Relaxed structures: Im-3m Na(111) on P63/mmc Cr2AlC(0001)

3 cells of Na(111) on 13 of Cr2AlC(0001), with [1-21] along [7-5-20]; the film is strained by −0.6% and −0.6% in the plane and +0.7% along its normal. The learned potential PET-MAD placed the film on the substrate, for up to three pairs of terminations. DFT then relaxed up to 6 Å on each side of the interface, with the rest of the substrate held and the rest of the film rigid, and the same atoms of each slab alone.

The interface (Al26C26Cr52Na30), relaxed in r2SCAN+rVV10:
134
Lattice="-2.8242 9.7834 0 -7.0606 -7.3376 0 0 0 36" pbc="T T F"
Al -7.065 -5.701 6.564
Al -5.653 -3.255 6.564
Al -7.065 -0.809 6.564
Al -4.241 -0.809 6.564
Al -1.417 -0.809 6.564
Al -8.477 1.637 6.564
Al -5.653 1.637 6.564
Al -2.829 1.637 6.564
Al -7.065 4.082 6.564
Al -4.241 4.082 6.564
Al -1.417 4.082 6.564
Al -5.653 6.528 6.564
Al -2.829 6.528 6.564
Cr -7.061 -4.073 8.739
Cr -4.237 -4.074 8.739
Cr -8.473 -1.628 8.739
Cr -5.649 -1.628 8.739
Cr -2.824 -1.628 8.739
Cr -7.061 0.818 8.739
Cr -4.237 0.818 8.739
Cr -1.412 0.818 8.739
Cr -8.473 3.264 8.739
Cr -5.649 3.264 8.739
Cr -2.824 3.264 8.739
Cr -4.237 5.71 8.739
Cr -2.824 8.156 8.739
C -7.061 -7.334 9.797
C -5.649 -4.888 9.797
C -7.061 -2.442 9.797
C -4.236 -2.442 9.797
C -8.473 0.004 9.797
C -5.649 0.004 9.797
C -2.824 0.004 9.797
C -7.061 2.45 9.797
C -4.236 2.45 9.797
C -1.412 2.45 9.797
C -5.649 4.895 9.797
C -2.824 4.895 9.797
C -4.236 7.341 9.797
Cr -7.06 -5.704 10.879
Cr -5.647 -3.258 10.879
Cr -7.06 -0.813 10.879
Cr -4.235 -0.813 10.879
Cr -1.411 -0.813 10.879
Cr -8.472 1.633 10.879
Cr -5.647 1.633 10.879
Cr -2.823 1.633 10.879
Cr -7.06 4.079 10.879
Cr -4.235 4.079 10.879
Cr -1.411 4.079 10.879
Cr -5.647 6.525 10.879
Cr -2.823 6.525 10.879
Al -7.057 -4.08 12.955
Al -4.236 -4.079 12.958
Al -8.473 -1.63 12.952
Al -5.645 -1.631 12.956
Al -2.824 -1.631 12.96
Al -7.061 0.821 12.955
Al -4.237 0.817 12.959
Al -1.411 0.815 12.961
Al -8.472 3.264 12.958
Al -5.652 3.263 12.958
Al -2.827 3.258 12.957
Al -4.241 5.705 12.955
Al -2.828 8.157 12.956
Cr -7.054 -5.709 15.048
Cr -5.64 -3.263 15.041
Cr -7.057 -0.808 15.023
Cr -4.232 -0.81 15.045
Cr -1.418 -0.816 15.048
Cr -8.478 1.638 15.039
Cr -5.649 1.639 15.044
Cr -2.821 1.624 15.046
Cr -4.241 4.069 15.04
Cr -1.405 4.07 15.023
Cr -5.652 6.516 15.045
Cr -2.833 6.52 15.026
Cr -7.061 4.077 15.055
C -5.643 -4.89 16.142
C -7.053 -2.44 16.099
C -4.242 -2.439 16.128
C -8.48 0 16.099
C -5.651 0.012 16.116
C -2.822 0 16.142
C -7.064 2.447 16.136
C -4.227 2.447 16.13
C -1.398 2.441 16.119
C -5.647 4.885 16.139
C -2.82 4.886 16.1
C -4.244 7.326 16.121
C -2.828 9.775 16.132
Cr -7.055 -4.054 17.132
Cr -4.224 -4.064 17.147
Cr -8.466 -1.632 17.098
Cr -5.662 -1.607 17.13
Cr -2.827 -1.645 17.143
Cr -7.081 0.807 17.128
Cr -4.242 0.822 17.142
Cr -8.482 3.254 17.147
Cr -2.793 3.267 17.124
Cr -4.219 5.687 17.135
Cr -2.831 8.126 17.128
Cr -1.4 0.817 17.151
Cr -5.64 3.249 17.152
Na -2.902 -0.033 19.81
Na -7.12 4.06 19.8
Na -7.633 -4.936 19.921
Na -5.158 -2.602 19.858
Na -8.578 -1.679 19.925
Na -6.045 0.802 19.903
Na -9.248 1.621 19.871
Na -3.817 3.26 19.854
Na -4.721 6.662 19.926
Na -6.598 -1.38 22.685
Na -1.038 0.118 22.669
Na -5.327 4.345 22.674
Na -5.787 -4.692 23.428
Na -4.288 1.085 23.438
Na -2.873 6.69 23.463
Na -3.375 -2.231 24.692
Na -7.611 1.846 24.692
Na -1.963 3.476 24.692
Na -6.67 -1.416 25.949
Na -1.021 0.214 25.949
Na -5.258 4.291 25.949
Na -5.729 -4.678 27.241
Na -4.317 1.028 27.241
Na -2.905 6.735 27.241
Na -3.378 -2.237 28.234
Na -7.615 1.839 28.234
Na -1.966 3.47 28.234
Na -6.674 -1.428 29.448
Na -1.025 0.202 29.448
Na -5.262 4.278 29.448

The strained slab of Im-3m Na(111) alone (Na30), relaxed in r2SCAN+rVV10:
30
Lattice="-2.8242 9.7834 0 -7.0606 -7.3376 0 0 0 24" pbc="T T F"
Na -6.739 -1.508 6.675
Na -0.967 0.116 6.684
Na -5.227 4.3 6.706
Na -4.323 0.96 7.896
Na -5.728 -4.748 8.002
Na -2.893 6.692 8.078
Na -3.398 -2.275 8.889
Na -7.582 1.791 8.911
Na -1.976 3.39 8.873
Na -6.682 -1.5 10.22
Na -1.027 0.145 10.229
Na -5.249 4.247 10.236
Na -5.724 -4.756 11.535
Na -4.321 0.969 11.483
Na -2.893 6.667 11.561
Na -3.38 -2.299 12.569
Na -7.616 1.778 12.569
Na -1.968 3.408 12.569
Na -6.674 -1.484 13.826
Na -1.026 0.146 13.826
Na -5.262 4.223 13.826
Na -5.734 -4.747 15.118
Na -4.322 0.96 15.118
Na -2.91 6.667 15.118
Na -3.383 -2.305 16.111
Na -7.619 1.771 16.111
Na -1.971 3.402 16.111
Na -6.679 -1.497 17.325
Na -1.03 0.134 17.325
Na -5.266 4.21 17.325

The interface (Al26C26Cr52Na30), relaxed in r2SCAN+rVV10:
134
Lattice="-2.8242 9.7834 0 -7.0606 -7.3376 0 0 0 36" pbc="T T F"
Cr -7.058 -5.707 6.579
Cr -5.646 -3.261 6.579
Cr -7.058 -0.815 6.579
Cr -4.234 -0.815 6.579
Cr -1.41 -0.815 6.579
Cr -8.47 1.631 6.579
Cr -5.646 1.631 6.579
Cr -2.822 1.631 6.579
Cr -7.058 4.077 6.579
Cr -4.234 4.077 6.579
Cr -1.41 4.077 6.579
Cr -5.646 6.523 6.579
Cr -2.822 6.523 6.579
C -7.059 -7.336 7.59
C -5.647 -4.89 7.59
C -7.059 -2.445 7.59
C -4.235 -2.445 7.59
C -8.471 0.001 7.59
C -5.647 0.001 7.59
C -2.823 0.001 7.59
C -7.059 2.447 7.59
C -4.235 2.447 7.59
C -1.411 2.447 7.59
C -5.647 4.893 7.59
C -2.823 4.893 7.59
C -4.235 7.339 7.59
Cr -7.057 -4.075 8.684
Cr -4.232 -4.075 8.684
Cr -8.469 -1.629 8.684
Cr -5.645 -1.629 8.684
Cr -2.82 -1.629 8.684
Cr -7.057 0.816 8.684
Cr -4.232 0.816 8.684
Cr -1.408 0.816 8.684
Cr -8.469 3.262 8.684
Cr -5.645 3.262 8.684
Cr -2.82 3.262 8.684
Cr -4.232 5.708 8.684
Cr -2.82 8.154 8.684
Al -7.061 -5.707 10.783
Al -5.649 -3.261 10.783
Al -7.061 -0.815 10.783
Al -4.236 -0.815 10.783
Al -1.412 -0.815 10.783
Al -8.473 1.631 10.783
Al -5.649 1.631 10.783
Al -2.824 1.631 10.783
Al -7.061 4.076 10.783
Al -4.236 4.076 10.783
Al -1.412 4.076 10.783
Al -5.649 6.522 10.783
Al -2.824 6.522 10.783
Cr -1.407 0.809 12.85
Cr -7.058 -4.075 12.853
Cr -4.235 -4.077 12.859
Cr -8.476 -1.627 12.866
Cr -5.652 -1.633 12.865
Cr -2.825 -1.64 12.856
Cr -7.062 0.814 12.876
Cr -4.245 0.807 12.859
Cr -8.466 3.256 12.864
Cr -5.65 3.254 12.865
Cr -2.828 3.26 12.854
Cr -4.234 5.705 12.861
Cr -2.818 8.151 12.867
C -5.645 -4.89 13.922
C -4.238 -2.451 13.931
C -7.063 -2.444 13.93
C -8.477 0.001 13.948
C -5.651 -0.006 13.941
C -2.823 -0.011 13.912
C -9.878 2.449 13.929
C -7.056 2.442 13.945
C -4.238 2.44 13.927
C -1.412 2.444 13.911
C -5.645 4.891 13.925
C -2.825 4.889 13.931
C -4.235 7.335 13.927
Cr -7.06 -5.694 14.98
Cr -5.655 -3.264 14.995
Cr -7.069 -0.817 15.006
Cr -4.232 -0.822 14.99
Cr -1.407 -0.814 14.979
Cr -8.473 1.638 15.013
Cr -5.641 1.624 15.011
Cr -2.821 1.616 14.964
Cr -7.054 4.084 14.989
Cr -4.238 4.074 14.99
Cr -1.412 4.07 14.982
Cr -5.645 6.52 14.994
Cr -2.833 6.521 15.006
Al -1.355 0.813 17.007
Al -2.839 3.176 16.982
Al -8.449 3.33 17.039
Al -4.24 -4.057 17.065
Al -7.089 -4.048 17.112
Al -8.527 -1.661 17.069
Al -5.682 -1.625 17.056
Al -2.774 -1.629 17.051
Al -4.196 0.749 17.076
Al -7.065 0.808 17.132
Al -5.648 3.224 17.075
Al -4.257 5.658 17.121
Al -2.823 8.142 17.092
Na -4.229 -2.184 19.686
Na -8.708 2.084 19.702
Na -2.582 4.063 19.744
Na -7.313 -1.027 19.854
Na -2.18 0.507 19.887
Na -6.114 4.487 19.87
Na -5.269 1.419 19.961
Na -3.789 7.036 20.344
Na -6.599 -4.522 20.575
Na -4.473 -1.469 22.718
Na -7.834 1.77 22.719
Na -3.346 3.053 22.689
Na -7.931 -1.695 23.332
Na -1.433 0.182 23.37
Na -6.279 4.855 23.389
Na -6.627 -4.583 24.804
Na -5.215 1.124 24.804
Na -3.803 6.831 24.804
Na -4.273 -2.138 26.061
Na -8.509 1.939 26.061
Na -2.861 3.569 26.061
Na -7.569 -1.324 27.353
Na -1.921 0.307 27.353
Na -6.157 4.383 27.353
Na -6.63 -4.589 28.346
Na -5.218 1.118 28.346
Na -3.806 6.825 28.346
Na -4.277 -2.15 29.56
Na -8.514 1.926 29.56
Na -2.865 3.557 29.56
